Relaxed structures: P63/mmc AuSn(0001) on I-42d CuAlS2(110)

7 cells of AuSn(0001) on 3 of CuAlS2(110), with [1-100] along [1-10]; the film is strained by +3.3% and −0.6% in the plane and −0.7% along its normal. The learned potential PET-MAD placed the film on the substrate, for up to three pairs of terminations. DFT then relaxed up to 6 Å on each side of the interface, with the rest of the substrate held and the rest of the film rigid, and the same atoms of each slab alone.

The interface (30 Al, 35 Au, 30 Cu, 60 S and 35 Sn atoms), relaxed in r2SCAN+rVV10:
190
Lattice="4.3384 6.0726 0 -14.9192 6.0726 0 0 0 44.8" pbc="T T F"
S -7.417 5.329 6.792
S -0.998 5.329 6.792
S -9.498 11.401 6.792
S -3.199 2.352 7.165
S -11.699 8.424 7.165
S -5.279 8.424 7.165
Al -7.75 3.421 7.714
Al -1.33 3.421 7.714
Cu -12.054 6.247 7.703
Cu -5.635 6.247 7.703
Cu 0.784 6.247 7.703
Al -9.831 9.493 7.714
Cu -8.305 5.835 8.813
Cu -1.885 5.835 8.813
Cu -10.386 11.908 8.813
S 0.036 2.184 8.974
Al -4.29 3.019 8.995
Al 2.129 3.019 8.995
S -8.464 8.257 8.974
S -2.045 8.257 8.974
Al -6.371 9.092 8.995
S -10.584 5.283 9.065
S -4.165 5.283 9.065
S 2.254 5.283 9.065
Cu -1.04 3.022 10.82
Cu -9.54 9.095 10.82
Cu -3.121 9.095 10.82
S -3.208 2.269 10.86
S -7.402 5.323 10.889
S -0.983 5.323 10.889
Al -11.686 6.083 10.861
Al -5.267 6.083 10.861
Al 1.153 6.083 10.861
S -11.708 8.342 10.86
S -5.289 8.342 10.86
S -9.483 11.396 10.889
Al 0 0 12.733
Cu -4.25 3.036 12.733
Cu 2.169 3.036 12.733
S -10.633 5.333 12.708
S -4.214 5.333 12.708
S 2.205 5.333 12.708
Al -8.5 6.073 12.733
Al -2.081 6.073 12.733
Cu -6.331 9.109 12.733
S 0.008 2.257 12.757
S -8.492 8.33 12.757
S -2.073 8.33 12.757
S -3.173 2.297 14.623
Al -7.46 3.036 14.598
Al -1.04 3.036 14.598
S -7.452 5.293 14.574
S -1.033 5.293 14.574
Cu -11.71 6.073 14.598
Cu -5.29 6.073 14.598
Cu 1.129 6.073 14.598
S -11.673 8.37 14.623
S -5.254 8.37 14.623
Al -9.54 9.109 14.598
S -9.533 11.366 14.574
S 0.036 2.297 16.44
S -8.464 8.37 16.44
S -2.044 8.37 16.44
Cu 0 0 16.464
Al -4.25 3.036 16.464
Al 2.169 3.036 16.464
S -10.661 5.293 16.489
S -4.242 5.293 16.489
S 2.177 5.294 16.489
Cu -8.5 6.073 16.464
Cu -2.081 6.073 16.464
Al -6.331 9.109 16.464
S -3.202 2.257 18.305
Cu -7.46 3.036 18.33
Cu -1.04 3.036 18.33
Al -11.71 6.073 18.33
Al -5.29 6.073 18.33
Al 1.129 6.073 18.33
S -11.702 8.33 18.305
S -5.283 8.33 18.305
Cu -9.54 9.109 18.33
S -7.423 5.333 18.355
S -1.004 5.333 18.355
S -9.504 11.406 18.355
Al -0.019 0.009 20.197
S -0.013 2.261 20.214
Cu -4.255 3.035 20.188
Cu 2.141 3.032 20.176
S -10.619 5.336 20.177
S -4.202 5.321 20.183
S 2.196 5.32 20.169
Al -8.475 6.095 20.215
Al -2.074 6.072 20.188
S -2.071 8.332 20.189
S -8.527 8.358 20.247
Cu -6.349 9.108 20.196
S -3.203 2.19 22.023
S -7.312 5.307 22.028
S -1.004 5.27 22.01
Cu -11.796 6.175 21.991
S -5.245 8.275 22.021
Al -3.14 9.103 22.021
Al -1.104 3.001 22.058
S -11.772 8.444 22.122
Al -9.636 9.169 22.061
S -9.604 11.433 22.093
Cu 1.218 5.943 22.177
Cu -5.034 5.964 22.286
Cu -2.538 6.049 23.474
S -10.666 5.245 23.723
Cu -8.567 6.154 23.691
S -2.111 8.267 23.836
S -8.561 8.475 23.912
Al -6.298 9.064 23.882
S -0.188 2.384 23.992
Al -4.204 2.727 23.994
Al 2.023 2.93 24.065
S 2.185 5.236 24.109
Cu -0.008 0.026 24.214
S -4.311 4.985 24.251
Au -12.589 6.755 25.274
Au -8.056 3.554 25.359
Au 1.042 7.06 25.548
Au -9.473 10.227 25.713
Au -2.321 5.08 25.899
Au -5.758 7.793 25.891
Au -9.771 5.772 25.972
Sn -7.161 5.586 26.929
Sn 0.017 0.328 27.021
Sn 0.245 4.63 26.982
Sn -11.074 8.19 26.995
Sn -3.302 7.393 27.242
Sn -7.027 9.823 27.326
Sn -3.719 2.873 27.351
Au 1.371 2.425 28.316
Au -6.194 3.358 28.393
Au 1.781 6.574 28.391
Au -9.617 10.214 28.517
Au -2.134 4.915 28.57
Au -9.898 5.954 28.596
Au -5.838 7.484 28.61
Sn -1.087 2.612 29.907
Sn -8.704 3.553 29.854
Sn 2.791 4.383 29.894
Sn -12.486 6.215 29.863
Sn -0.761 7.032 29.874
Sn -8.396 7.919 29.933
Sn -4.774 5.269 30.002
Au 1.391 2.363 31.295
Au -6.242 3.231 31.295
Au -2.252 4.966 31.295
Au -9.885 5.833 31.295
Au 1.739 6.7 31.295
Au -5.895 7.568 31.295
Au -9.537 10.171 31.295
Sn -0.076 0.31 32.682
Sn -3.719 2.912 32.682
Sn 0.272 4.647 32.682
Sn -7.362 5.515 32.682
Sn -3.371 7.25 32.682
Sn -11.005 8.117 32.682
Sn -7.014 9.852 32.682
Au 1.391 2.369 34.078
Au -6.243 3.236 34.078
Au -2.252 4.971 34.078
Au -9.886 5.839 34.078
Au 1.739 6.706 34.078
Au -5.895 7.574 34.078
Au -9.538 10.176 34.078
Sn -1.133 2.686 35.493
Sn 2.857 4.421 35.493
Sn -4.776 5.289 35.493
Sn -12.409 6.156 35.493
Sn -0.785 7.024 35.493
Sn -8.419 7.891 35.493
Sn -4.428 9.626 35.493
Au 1.382 2.358 36.929
Au -6.251 3.225 36.929
Au -2.26 4.96 36.929
Au -9.894 5.828 36.929
Au 1.73 6.695 36.929
Au -5.903 7.563 36.929
Au -9.546 10.165 36.929
Sn -0.087 0.299 38.053
Sn -3.73 2.901 38.053
Sn 0.26 4.636 38.053
Sn -7.373 5.504 38.053
Sn -3.382 7.239 38.053
Sn -11.016 8.106 38.053
Sn -7.025 9.841 38.053

The strained slab of P63/mmc AuSn(0001) alone (35 Au and 35 Sn atoms), relaxed in r2SCAN+rVV10:
70
Lattice="4.3384 6.0726 0 -14.9192 6.0726 0 0 0 25.6" pbc="T T F"
Sn -4.957 5.301 7.106
Au -10.966 6.918 7.126
Au 3.085 6.057 7.18
Sn -0.776 6.936 7.31
Sn -4.588 9.501 7.343
Sn -1.163 2.703 7.405
Sn -8.479 7.961 7.391
Sn -13.522 6.107 7.511
Sn -11.789 9.445 7.513
Au -7.168 10.236 7.813
Au 0.639 4.661 7.883
Au -3.759 3.115 8.121
Au -7.414 5.58 8.126
Au -3.357 7.193 8.181
Au -1.975 4.976 9.247
Au -5.957 7.724 9.245
Au 1.245 2.214 9.281
Au -6.269 3.309 9.297
Au -9.678 9.977 9.291
Au -9.902 5.761 9.398
Au 1.593 6.84 9.366
Sn 2.812 4.394 10.676
Sn -4.735 5.318 10.668
Sn -12.461 6.103 10.665
Sn -8.416 7.857 10.737
Sn -4.406 9.586 10.742
Sn -1.143 2.678 10.758
Sn -0.837 7.065 10.759
Au 1.407 2.37 12.105
Au -6.226 3.237 12.105
Au -2.236 4.972 12.105
Au -9.869 5.84 12.105
Au 1.755 6.707 12.105
Au -5.879 7.575 12.105
Au -9.522 10.177 12.105
Sn -0.06 0.316 13.492
Sn -3.703 2.919 13.492
Sn 0.287 4.654 13.492
Sn -7.346 5.521 13.492
Sn -3.356 7.256 13.492
Sn -10.989 8.124 13.492
Sn -6.998 9.859 13.492
Au 1.407 2.375 14.888
Au -6.227 3.243 14.888
Au -2.236 4.978 14.888
Au -9.87 5.845 14.888
Au 1.754 6.713 14.888
Au -5.879 7.58 14.888
Au -9.522 10.183 14.888
Sn -1.117 2.693 16.303
Sn 2.873 4.428 16.303
Sn -4.76 5.295 16.303
Sn -12.394 6.163 16.303
Sn -0.769 7.03 16.303
Sn -8.403 7.898 16.303
Sn -4.412 9.633 16.303
Au 1.398 2.364 17.74
Au -6.235 3.232 17.74
Au -2.245 4.967 17.74
Au -9.878 5.834 17.74
Au 1.746 6.702 17.74
Au -5.888 7.569 17.74
Au -9.53 10.172 17.74
Sn -0.071 0.305 18.863
Sn -3.714 2.908 18.863
Sn 0.276 4.643 18.863
Sn -7.357 5.51 18.863
Sn -3.366 7.245 18.863
Sn -11 8.113 18.863
Sn -7.009 9.848 18.863

The interface (30 Al, 35 Au, 30 Cu, 60 S and 35 Sn atoms), relaxed in r2SCAN+rVV10:
190
Lattice="4.3384 6.0726 0 -14.9192 6.0726 0 0 0 44.8" pbc="T T F"
S -7.417 5.329 6.573
S -0.998 5.329 6.573
S -9.498 11.401 6.573
S -3.199 2.352 6.946
S -11.699 8.424 6.946
S -5.279 8.424 6.946
Al -7.75 3.421 7.495
Al -1.33 3.421 7.495
Cu -12.054 6.247 7.484
Cu -5.635 6.247 7.484
Cu 0.784 6.247 7.484
Al -9.831 9.493 7.495
Cu -8.305 5.835 8.594
Cu -1.885 5.835 8.594
Cu -10.386 11.908 8.594
S 0.036 2.184 8.755
Al -4.29 3.019 8.776
Al 2.129 3.019 8.776
S -10.584 5.283 8.846
S -4.165 5.283 8.846
S 2.254 5.283 8.846
S -8.464 8.257 8.755
S -2.045 8.257 8.755
Al -6.371 9.092 8.776
S -3.208 2.269 10.641
Cu -1.04 3.022 10.601
Al -11.686 6.083 10.642
Al -5.267 6.083 10.642
Al 1.153 6.083 10.642
S -11.708 8.342 10.641
S -5.289 8.342 10.641
Cu -9.54 9.095 10.601
Cu -3.121 9.095 10.601
S -7.402 5.323 10.67
S -0.983 5.323 10.67
S -9.483 11.396 10.67
Al 0 0 12.514
S 0.008 2.257 12.538
Cu -4.25 3.036 12.514
Cu 2.169 3.036 12.514
S -10.633 5.333 12.489
S -4.214 5.333 12.489
S 2.205 5.333 12.489
Al -8.5 6.073 12.514
Al -2.081 6.073 12.514
S -8.492 8.33 12.538
S -2.073 8.33 12.538
Cu -6.331 9.109 12.514
S -3.173 2.297 14.404
Al -7.46 3.036 14.379
Al -1.04 3.036 14.379
S -7.452 5.293 14.355
S -1.033 5.293 14.355
Cu -11.71 6.073 14.379
Cu -5.29 6.073 14.379
Cu 1.129 6.073 14.379
S -11.673 8.37 14.404
S -5.254 8.37 14.404
Al -9.54 9.109 14.379
S -9.533 11.366 14.355
Cu 0 0 16.245
S 0.036 2.297 16.221
Al -4.25 3.036 16.245
Al 2.169 3.036 16.245
Cu -8.5 6.073 16.245
Cu -2.081 6.073 16.245
S -8.464 8.37 16.221
S -2.044 8.37 16.221
Al -6.331 9.109 16.245
S -10.661 5.293 16.27
S -4.242 5.293 16.27
S 2.177 5.294 16.27
S -3.202 2.257 18.087
Cu -7.46 3.036 18.111
Cu -1.04 3.036 18.111
S -7.423 5.333 18.136
S -1.004 5.333 18.136
Al -11.71 6.073 18.111
Al -5.29 6.073 18.111
Al 1.129 6.073 18.111
S -11.702 8.33 18.087
S -5.283 8.33 18.087
Cu -9.54 9.109 18.111
S -9.504 11.406 18.136
S -10.622 5.306 19.939
S -4.217 5.316 19.937
S 0.013 2.253 19.968
Cu -4.274 3.017 19.988
S 2.216 5.327 19.959
Al -14.906 6.069 19.983
Al -8.5 6.063 19.975
Al -2.095 6.093 19.964
S -8.493 8.323 20.003
S -2.105 8.348 20.017
Cu -12.742 9.101 19.995
Cu -6.32 9.079 20.013
Al -1.104 3.051 21.765
S -7.463 5.286 21.836
S -0.998 5.311 21.767
Cu -5.309 6.106 21.773
Cu 1.161 6.132 21.838
S -9.441 11.344 21.798
S -3.229 2.336 21.919
Cu -11.582 6.044 21.884
S -11.691 8.334 21.893
S -5.295 8.379 21.943
Al -9.557 9.079 21.85
Al -3.166 9.091 21.88
Cu -0.239 0.137 23.271
Cu -8.944 6.059 23.37
S -0.14 2.339 23.624
Cu -2.212 6.032 23.552
Al 2.027 2.988 23.698
S 2.156 5.245 23.684
S -4.358 5.355 23.669
S -8.53 8.253 23.695
S -1.945 8.317 23.655
S -10.882 5.102 23.823
Al -4.12 3.136 23.883
Al -6.311 8.904 23.984
Sn -1.578 4.703 25.742
Sn -5.292 6.89 25.656
Sn -9.12 9.729 26.046
Sn -9.513 5.485 26.099
Sn 2.119 6.181 26.074
Sn -12.902 8.008 26.149
Au -3.331 2.61 26.223
Sn -6.086 2.77 26.294
Au -14.568 6.013 27.032
Au -6.572 9.392 27.016
Au -6.926 5.232 27.057
Au 0.677 4.151 27.191
Au -3.047 6.665 27.172
Au -10.486 7.705 27.276
Sn -0.911 2.248 28.509
Sn -4.421 4.738 28.611
Sn -0.508 6.445 28.579
Sn -7.992 7.432 28.59
Sn -4.169 9.111 28.584
Sn -11.727 9.999 28.571
Sn -12.098 5.7 28.688
Au -3.395 2.452 29.75
Au -7.016 5.07 29.896
Au -14.676 6.032 29.898
Au -6.651 9.448 29.936
Au 0.636 4.191 29.989
Au -3.03 6.827 29.972
Au -10.629 7.72 30.011
Sn -5.884 2.775 31.334
Sn -1.894 4.51 31.334
Sn -9.527 5.377 31.334
Sn 2.097 6.245 31.334
Sn -5.537 7.112 31.334
Sn -13.17 7.98 31.334
Sn -9.179 9.715 31.334
Au -3.36 2.456 32.723
Au 0.63 4.191 32.723
Au -7.003 5.058 32.723
Au -3.013 6.793 32.723
Au -10.646 7.661 32.723
Au -6.656 9.396 32.723
Au -10.299 11.998 32.723
Sn -0.841 2.131 34.16
Sn -4.483 4.734 34.16
Sn -12.117 5.601 34.16
Sn -0.493 6.469 34.16
Sn -8.126 7.336 34.16
Sn -4.136 9.071 34.16
Sn -11.769 9.939 34.16
Au -3.358 2.462 35.493
Au 0.632 4.197 35.493
Au -7.001 5.065 35.493
Au -3.01 6.8 35.493
Au -10.644 7.667 35.493
Au -6.653 9.402 35.493
Au -10.296 12.005 35.493
Sn -5.885 2.781 37.136
Sn -1.894 4.516 37.136
Sn -9.528 5.383 37.136
Sn 2.097 6.251 37.136
Sn -5.537 7.118 37.136
Sn -13.171 7.986 37.136
Sn -9.18 9.721 37.136
Au -3.367 2.454 38.267
Au 0.624 4.189 38.267
Au -7.01 5.057 38.267
Au -3.019 6.792 38.267
Au -10.653 7.659 38.267
Au -6.662 9.394 38.267
Au -10.305 11.997 38.267

The strained slab of P63/mmc AuSn(0001) alone (35 Au and 35 Sn atoms), relaxed in r2SCAN+rVV10:
70
Lattice="4.3384 6.0726 0 -14.9192 6.0726 0 0 0 25.6" pbc="T T F"
Sn -5.855 2.868 6.606
Sn -1.865 4.603 6.606
Sn -9.498 5.472 6.606
Sn 2.127 6.338 6.606
Sn -5.508 7.206 6.606
Sn -13.14 8.074 6.606
Sn -9.15 9.809 6.606
Au -3.354 2.516 7.792
Au 0.637 4.251 7.792
Au -6.997 5.119 7.792
Au -14.63 5.987 7.792
Au -3.007 6.854 7.792
Au -10.64 7.722 7.792
Au -6.649 9.457 7.792
Sn -0.853 2.181 9.198
Sn -4.496 4.784 9.198
Sn -12.129 5.652 9.198
Sn -0.506 6.519 9.198
Sn -8.139 7.386 9.198
Sn -4.148 9.121 9.197
Sn -11.782 9.989 9.197
Au -3.381 2.48 10.635
Au 0.61 4.215 10.636
Au -7.024 5.082 10.636
Au -3.033 6.817 10.635
Au -10.667 7.685 10.635
Au -6.676 9.42 10.635
Au -10.319 12.023 10.635
Sn -5.9 2.78 12.016
Sn -1.91 4.515 12.016
Sn -9.543 5.382 12.016
Sn 2.081 6.25 12.016
Sn -5.552 7.117 12.016
Sn -13.186 7.985 12.016
Sn -9.195 9.72 12.016
Au -3.376 2.461 13.404
Au 0.614 4.196 13.404
Au -7.019 5.064 13.404
Au -3.029 6.798 13.404
Au -10.662 7.666 13.404
Au -6.672 9.401 13.404
Au -10.314 12.004 13.404
Sn -0.856 2.136 14.841
Sn -4.499 4.739 14.841
Sn -12.133 5.606 14.841
Sn -0.509 6.474 14.841
Sn -8.142 7.341 14.841
Sn -4.152 9.076 14.841
Sn -11.785 9.944 14.841
Au -3.374 2.467 16.174
Au 0.616 4.202 16.174
Au -7.017 5.07 16.174
Au -3.026 6.805 16.174
Au -10.66 7.673 16.174
Au -6.669 9.408 16.174
Au -10.312 12.01 16.174
Sn -5.901 2.786 17.817
Sn -1.91 4.521 17.817
Sn -9.544 5.388 17.817
Sn 2.081 6.256 17.817
Sn -5.553 7.123 17.817
Sn -13.186 7.991 17.817
Sn -9.196 9.726 17.817
Au -3.383 2.459 18.949
Au 0.608 4.194 18.949
Au -7.026 5.062 18.949
Au -3.035 6.797 18.949
Au -10.669 7.664 18.949
Au -6.678 9.399 18.949
Au -10.321 12.002 18.949
